Relaxed crystal structures

MnCoGa (P-3m1), no spin, relaxed in r2SCAN:
{"group": "P-3m1", "cell": {"a": 4.031, "c": 4.799}, "sites": [["Mn", "1a", 0, 0, 0], ["Mn", "1b", 0, 0, 0.5], ["Co", "2d", "1/3", "2/3", 0.1717], ["Ga", "2d", "1/3", "2/3", 0.6832]]}
